Relaxed structures: I-42d SiO2(001) on P2/c YTaO4(11-1)

4 cells of SiO2(001) on 2 of YTaO4(11-1), with [1-10] along [101]; the film is strained by +0.5% and −3.6% in the plane and +0.9% along its normal. The learned potential PET-MAD placed the film on the substrate, for up to three pairs of terminations. DFT then relaxed up to 6 Å on each side of the interface, with the rest of the substrate held and the rest of the film rigid, and the same atoms of each slab alone.

The interface (176 O, 40 Si, 24 Ta and 24 Y atoms), relaxed in r2SCAN+rVV10:
264
Lattice="6.9254 0 0 -0.2769 13.3486 0 0 0 50.4" pbc="T T F"
O 0.917 4.754 6.89
O 4.241 11.428 6.89
O 6.844 0.859 7.19
O 3.243 7.534 7.19
O 4.752 5.138 7.3
O 1.151 11.813 7.3
O 2.736 1.313 7.623
O 6.06 7.988 7.623
Y 4.832 0.474 8.029
O 5.102 2.734 8.009
Ta 6.516 4.101 8.016
Y 1.231 7.148 8.029
O 1.501 9.408 8.009
Ta 2.915 10.776 8.016
Ta 1.298 0.176 8.145
Y 2.997 3.63 8.092
Ta 4.623 6.851 8.145
Y 6.321 10.304 8.092
O 0.909 3.153 8.975
O 4.233 9.827 8.975
O 2.851 5.718 9.112
O 6.468 5.687 9.067
O 2.866 12.362 9.067
O 6.176 12.393 9.112
O 1.205 0.606 10.107
O 4.529 7.28 10.107
O 4.782 0.8 10.286
O 3.305 3.152 10.311
O 1.18 7.474 10.286
O 6.63 9.826 10.311
O 6.009 3.631 10.961
Ta 2.84 6.231 11.016
O 2.408 10.305 10.961
Ta 6.164 12.905 11.016
Y 1.192 2.704 11.151
Y 4.516 9.378 11.151
Y 6.298 5.941 11.287
Y 2.696 12.616 11.287
Ta 4.661 2.43 11.384
O 1.479 5.032 11.448
Ta 1.06 9.104 11.384
O 4.803 11.707 11.448
O 6.339 1.227 12.117
O 4.21 5.479 12.053
O 2.738 7.902 12.117
O 0.609 12.154 12.053
O 2.941 1.342 12.278
O 6.265 8.016 12.278
O 4.538 2.903 13.303
O 0.937 9.578 13.303
O 1.14 3.018 13.464
O 6.593 5.44 13.527
O 4.465 9.692 13.464
O 2.992 12.115 13.527
O 2.41 5.884 14.148
O 5.734 12.558 14.148
Ta 2.839 1.825 14.194
Ta 6.164 8.499 14.194
Y 4.501 4.989 14.318
Y 0.9 11.663 14.318
Y 6.302 1.51 14.419
Y 2.701 8.185 14.419
Ta 1.039 4.674 14.543
Ta 4.363 11.349 14.543
O 1.468 0.616 14.589
O 4.793 7.29 14.589
O 4.21 1.059 15.21
O 0.609 7.733 15.21
O 2.738 3.481 15.273
O 6.062 10.155 15.273
O 6.265 3.596 15.434
O 2.664 10.27 15.434
O 0.937 5.157 16.459
O 4.261 11.832 16.459
O 4.465 5.272 16.62
O 0.864 11.946 16.62
O 6.593 1.02 16.684
O 2.992 7.694 16.684
O 2.41 1.463 17.304
O 5.734 8.137 17.304
Ta 6.164 4.079 17.351
Ta 2.562 10.753 17.351
Y 4.501 0.569 17.475
Y 0.9 7.243 17.475
Y 2.701 3.764 17.575
Y 6.025 10.439 17.575
Ta 1.039 0.254 17.699
O 4.793 2.87 17.746
Ta 4.363 6.928 17.699
O 1.192 9.544 17.746
O 0.609 3.313 18.366
O 6.062 5.735 18.43
O 3.933 9.987 18.366
O 2.461 12.409 18.43
O 2.664 5.85 18.591
O 5.988 12.524 18.591
O 0.937 0.737 19.616
O 4.261 7.411 19.616
O 4.495 0.864 19.779
O 2.993 3.317 19.819
O 0.839 7.538 19.82
O 6.332 9.881 19.853
O 5.739 3.78 20.433
O 2.118 10.311 20.445
Ta 2.557 6.327 20.513
Y 0.91 2.841 20.604
Ta 5.911 12.982 20.562
Y 6.014 6.081 20.709
Y 4.213 9.505 20.655
O 4.509 11.745 20.677
Y 2.453 12.64 20.671
Ta 4.39 2.539 20.77
O 1.176 5.149 20.895
Ta 0.746 9.174 20.933
O 0.404 12.101 21.409
O 6.166 1.418 21.518
O 3.931 5.564 21.542
O 2.615 1.381 21.632
O 2.444 7.942 21.629
O 5.897 8.211 21.821
O 4.218 2.945 22.67
O 2.692 11.953 22.828
O 1.181 3.231 22.944
O 5.468 12.645 22.912
O 6.36 5.693 22.965
O 0.686 9.555 22.957
O 4.086 9.836 23.062
Ta 2.558 1.803 23.507
Y 4.264 5.037 23.74
Ta 5.68 8.789 23.697
Y 0.617 11.814 23.737
Y 5.926 1.542 23.767
O 2.185 5.849 23.853
Y 2.379 8.104 23.946
O 1.105 0.72 23.998
Ta 0.571 4.747 24.038
O 4.507 7.351 24.033
Ta 4.171 11.819 24.002
O 3.851 0.616 24.109
O 6.008 3.619 24.553
O 5.753 10.572 24.604
O 2.974 3.232 24.929
O -0.019 7.958 25.082
O 2.655 11.488 25.397
O 5.446 13.088 25.422
O 0.412 5.482 25.836
O 3.074 8.941 25.753
Si -0.054 6.923 26.377
O 4.706 1.979 26.507
Si 3.532 3.098 26.468
Si 2.847 10.3 26.53
Si 5.652 0.653 26.745
O 4.179 4.535 26.839
O 0.284 1.075 27.017
O 5.451 6.74 27.169
O 2.207 2.875 27.363
O 1.021 7.48 27.435
O 1.553 10.125 27.526
O 4.114 10.726 27.461
Si 4.76 5.526 28.004
O 4.681 13.302 27.994
Si 1.23 1.817 28.11
Si 1.243 8.771 28.371
Si 4.466 11.82 28.578
O 2.313 0.876 28.843
O 3.508 6 28.912
O 5.84 4.774 28.964
O 0.159 2.467 29.122
O -0.111 8.985 29.231
O 5.889 11.475 29.239
O 2.484 8.406 29.345
O 3.241 12.002 29.623
Si 6.406 3.646 29.989
Si 2.952 7.021 30.043
Si 2.966 0.104 30.099
Si 6.34 10.225 30.139
O 4.175 0.805 30.912
O 5.191 3.152 30.937
O 1.714 6.453 30.92
O 0.679 4.112 30.959
O 4.183 7.344 31.035
O 5.041 9.852 31.009
O 0.657 10.672 31.052
O 1.434 13.259 31.085
Si 4.715 1.95 31.926
Si 1.183 5.288 31.926
Si 4.577 8.625 31.926
Si 1.045 11.962 31.926
O 5.982 1.512 32.827
O 3.451 2.393 32.826
O 2.45 4.85 32.827
O -0.081 5.73 32.826
O 5.844 8.187 32.827
O 3.312 9.067 32.826
O 2.312 11.524 32.827
O -0.22 12.404 32.826
Si 6.481 0.283 33.747
Si 2.949 3.62 33.747
Si 6.342 6.957 33.747
Si 2.81 10.294 33.747
O 0.8 0.719 34.673
O 1.7 3.179 34.665
O 4.193 4.056 34.673
O 5.094 6.516 34.665
O 0.661 7.394 34.673
O 1.562 9.853 34.665
O 4.055 10.731 34.673
O 4.955 13.19 34.665
Si 1.253 1.95 35.608
Si 4.646 5.288 35.608
Si 1.114 8.625 35.608
Si 4.508 11.962 35.608
O 2.519 1.512 36.508
O -0.012 2.393 36.508
O 5.913 4.85 36.508
O 3.381 5.73 36.508
O 2.381 8.187 36.508
O -0.15 9.067 36.508
O 5.775 11.524 36.508
O 3.243 12.404 36.508
Si 3.018 0.283 37.429
Si 6.411 3.62 37.429
Si 2.879 6.957 37.429
Si 6.273 10.294 37.429
O 4.248 0.766 38.351
O 5.216 3.182 38.405
O 0.716 4.103 38.351
O 1.684 6.519 38.405
O 4.109 7.44 38.351
O 5.078 9.857 38.405
O 0.578 10.777 38.351
O 1.546 13.194 38.405
Si 4.538 2.036 39.298
Si 1.006 5.373 39.298
Si 4.399 8.711 39.298
Si 0.867 12.048 39.298
O 3.184 2.651 39.906
O 6.578 5.988 39.906
O 3.046 9.325 39.906
O 6.439 12.662 39.906
O 5.484 1.552 40.516
O 1.952 4.889 40.516
O 5.345 8.227 40.516
O 1.813 11.564 40.516
Si 6.033 0.157 41.1
Si 2.501 3.494 41.1
Si 5.895 6.831 41.1
Si 2.363 10.168 41.1
O 1.312 2.577 41.701
O 4.705 5.914 41.701
O 1.173 9.251 41.701
O 4.567 12.588 41.701
O 0.141 0.407 42.313
O 3.535 3.744 42.313
O 0.003 7.082 42.313
O 3.396 10.419 42.313
Si 1.431 1.279 42.654
Si 4.825 4.616 42.654
Si 1.293 7.953 42.654
Si 4.686 11.29 42.654
O 2.607 0.868 43.508
O 6.001 4.205 43.508
O 2.469 7.543 43.508
O 5.862 10.88 43.508

The strained slab of I-42d SiO2(001) alone (80 O and 40 Si atoms), relaxed in r2SCAN+rVV10:
120
Lattice="6.9254 0 0 -0.2769 13.3486 0 0 0 32" pbc="T T F"
O 5.584 6.146 7.034
O 5.443 12.819 7.036
O 4.837 1.998 7.762
O 4.701 8.673 7.761
Si 5.81 0.597 8.052
Si 5.673 7.272 8.051
O 0.391 1.161 8.489
Si 3.903 3.005 8.472
O 0.254 7.836 8.489
Si 3.766 9.68 8.472
O 2.341 2.892 8.666
O 2.205 9.566 8.666
O 4.559 4.257 9.12
O 4.423 10.93 9.123
Si 1.251 1.977 9.542
O 4.987 6.932 9.549
Si 1.114 8.653 9.542
O 5.125 0.257 9.551
Si 4.727 5.494 10.173
Si 4.589 12.167 10.175
O 2.303 1.214 10.523
O 0.206 2.811 10.455
O 2.165 7.889 10.524
O 0.069 9.488 10.454
O 3.324 5.545 10.988
O 3.186 12.219 10.989
O 5.984 5.088 11.098
O 5.846 11.763 11.101
Si 2.895 0.233 11.66
Si 6.526 3.68 11.671
Si 2.757 6.907 11.66
Si 6.388 10.354 11.671
O 5.282 3.049 12.492
O 5.144 9.723 12.492
O 4.121 0.794 12.552
O 1.524 6.554 12.628
O 3.983 7.468 12.553
O 1.385 13.229 12.628
O 0.818 3.965 12.681
O 0.68 10.639 12.682
Si 4.711 1.941 13.531
Si 1.179 5.278 13.531
Si 4.573 8.616 13.531
Si 1.041 11.953 13.531
O 5.978 1.503 14.431
O 3.447 2.384 14.431
O 2.446 4.84 14.431
O -0.085 5.721 14.431
O 5.84 8.178 14.431
O 3.308 9.058 14.431
O 2.308 11.515 14.431
O -0.224 12.395 14.431
Si 6.477 0.274 15.352
Si 2.945 3.611 15.352
Si 6.338 6.948 15.352
Si 2.806 10.285 15.352
O 0.796 0.71 16.278
O 1.696 3.169 16.27
O 4.189 4.047 16.278
O 5.09 6.506 16.27
O 0.657 7.384 16.278
O 1.558 9.844 16.27
O 4.051 10.722 16.278
O 4.951 13.181 16.27
Si 1.249 1.941 17.213
Si 4.642 5.278 17.213
Si 1.11 8.616 17.213
Si 4.504 11.953 17.213
O 2.515 1.503 18.113
O -0.016 2.384 18.113
O 5.909 4.84 18.113
O 3.378 5.721 18.113
O 2.377 8.178 18.113
O -0.154 9.058 18.113
O 5.771 11.515 18.113
O 3.239 12.395 18.113
Si 3.014 0.274 19.033
Si 6.407 3.611 19.033
Si 2.875 6.948 19.033
Si 6.269 10.285 19.033
O 4.244 0.757 19.956
O 5.212 3.173 20.009
O 0.712 4.094 19.956
O 1.68 6.51 20.009
O 4.105 7.431 19.956
O 5.074 9.847 20.009
O 0.574 10.768 19.956
O 1.542 13.184 20.009
Si 4.534 2.027 20.903
Si 1.002 5.364 20.903
Si 4.395 8.701 20.903
Si 0.863 12.039 20.903
O 3.18 2.642 21.511
O 6.574 5.979 21.511
O 3.042 9.316 21.511
O 6.435 12.653 21.511
O 5.48 1.543 22.12
O 1.948 4.88 22.12
O 5.341 8.217 22.12
O 1.809 11.555 22.12
Si 6.029 0.147 22.705
Si 2.497 3.484 22.705
Si 5.891 6.822 22.705
Si 2.359 10.159 22.705
O 1.308 2.567 23.306
O 4.701 5.905 23.306
O 1.169 9.242 23.306
O 4.563 12.579 23.306
O 0.137 0.398 23.918
O 3.531 3.735 23.918
O -0.001 7.072 23.918
O 3.392 10.41 23.918
Si 1.427 1.27 24.258
Si 4.821 4.607 24.258
Si 1.289 7.944 24.258
Si 4.682 11.281 24.258
O 2.603 0.859 25.113
O 5.997 4.196 25.113
O 2.465 7.534 25.113
O 5.858 10.871 25.113
